Relaxed structures: Pbam Bi2Al4O9(010) on F-43m GaAs(110)

1 cell of Bi2Al4O9(010) on 2 of GaAs(110), with [001] along [001]; the film is strained by +3.8% and −0.5% in the plane and −1.4% along its normal. The learned potential PET-MAD placed the film on the substrate, for up to three pairs of terminations. DFT then relaxed up to 6 Å on each side of the interface, with the rest of the substrate held and the rest of the film rigid, and the same atoms of each slab alone.

The strained slab of Pbam Bi2Al4O9(010) alone (20 Al, 10 Bi and 45 O atoms), relaxed in r2SCAN+rVV10:
75
Lattice="0 5.6497 0 -7.9899 0 0 0 0 34.56" pbc="T T F"
Bi -2.42 2.122 6.706
O -3.359 0.368 6.955
O -3.676 3.241 7.844
Al -3.172 4.867 8.247
O -1.27 1.967 8.501
O -1.373 4.814 8.57
Al -0.451 0.555 9.426
Al -0.475 3.446 9.436
O -4.123 5.303 9.657
O -7.221 4.842 9.792
O -7.34 2.015 9.86
Bi -3.225 1.925 10.543
Al -5.59 4.942 10.547
O -1.503 0.598 10.945
O -1.509 3.428 10.947
O -5.459 3.486 11.589
O -5.544 0.657 11.685
Bi -7.068 2.11 11.985
Al -1.728 4.835 12.03
O -3.393 4.872 12.621
O -3.407 2.03 12.69
Al -4.495 0.576 13.298
Al -4.492 3.519 13.29
O -0.503 4.864 13.29
O -5.59 2.049 13.853
O -5.599 4.872 13.982
Bi -1.905 2.055 14.576
Al -7.281 4.872 14.553
O -3.473 0.632 14.951
O -3.476 3.457 14.953
O -7.476 0.631 15.622
O -7.475 3.46 15.623
Bi -5.903 2.049 15.998
Al -3.28 4.872 16.019
O -1.597 4.871 16.591
O -1.592 2.047 16.722
Al -0.498 0.576 17.281
Al -0.494 3.519 17.288
O -4.493 4.876 17.282
O -7.39 2.049 17.846
O -7.382 4.874 17.975
Al -5.701 4.873 18.55
Bi -3.084 2.046 18.571
O -1.519 0.637 18.942
O -1.515 3.466 18.941
O -5.504 0.636 19.619
O -5.507 3.466 19.621
Bi -7.077 2.042 19.991
Al -1.711 4.874 20.011
O -3.393 4.873 20.587
O -3.399 2.047 20.719
Al -4.495 0.576 21.285
Al -4.492 3.519 21.277
O -0.503 4.864 21.277
O -5.59 2.049 21.841
O -5.601 4.866 21.948
Al -7.268 4.907 22.536
Bi -1.921 1.983 22.571
O -3.456 3.431 22.885
O -3.536 0.606 22.981
O -7.489 0.665 23.615
O -7.487 3.493 23.621
Bi -5.754 2.171 24.013
Al -3.399 4.797 24.023
O -1.648 2.082 24.694
O -1.773 4.903 24.775
O -4.867 4.421 24.906
Al -0.529 0.652 25.126
Al -0.552 3.538 25.138
O -7.618 4.93 25.985
O -7.745 2.128 26.084
Al -5.822 4.875 26.307
O -5.314 0.856 26.68
O -5.651 3.744 27.617
Bi -6.55 1.968 27.855
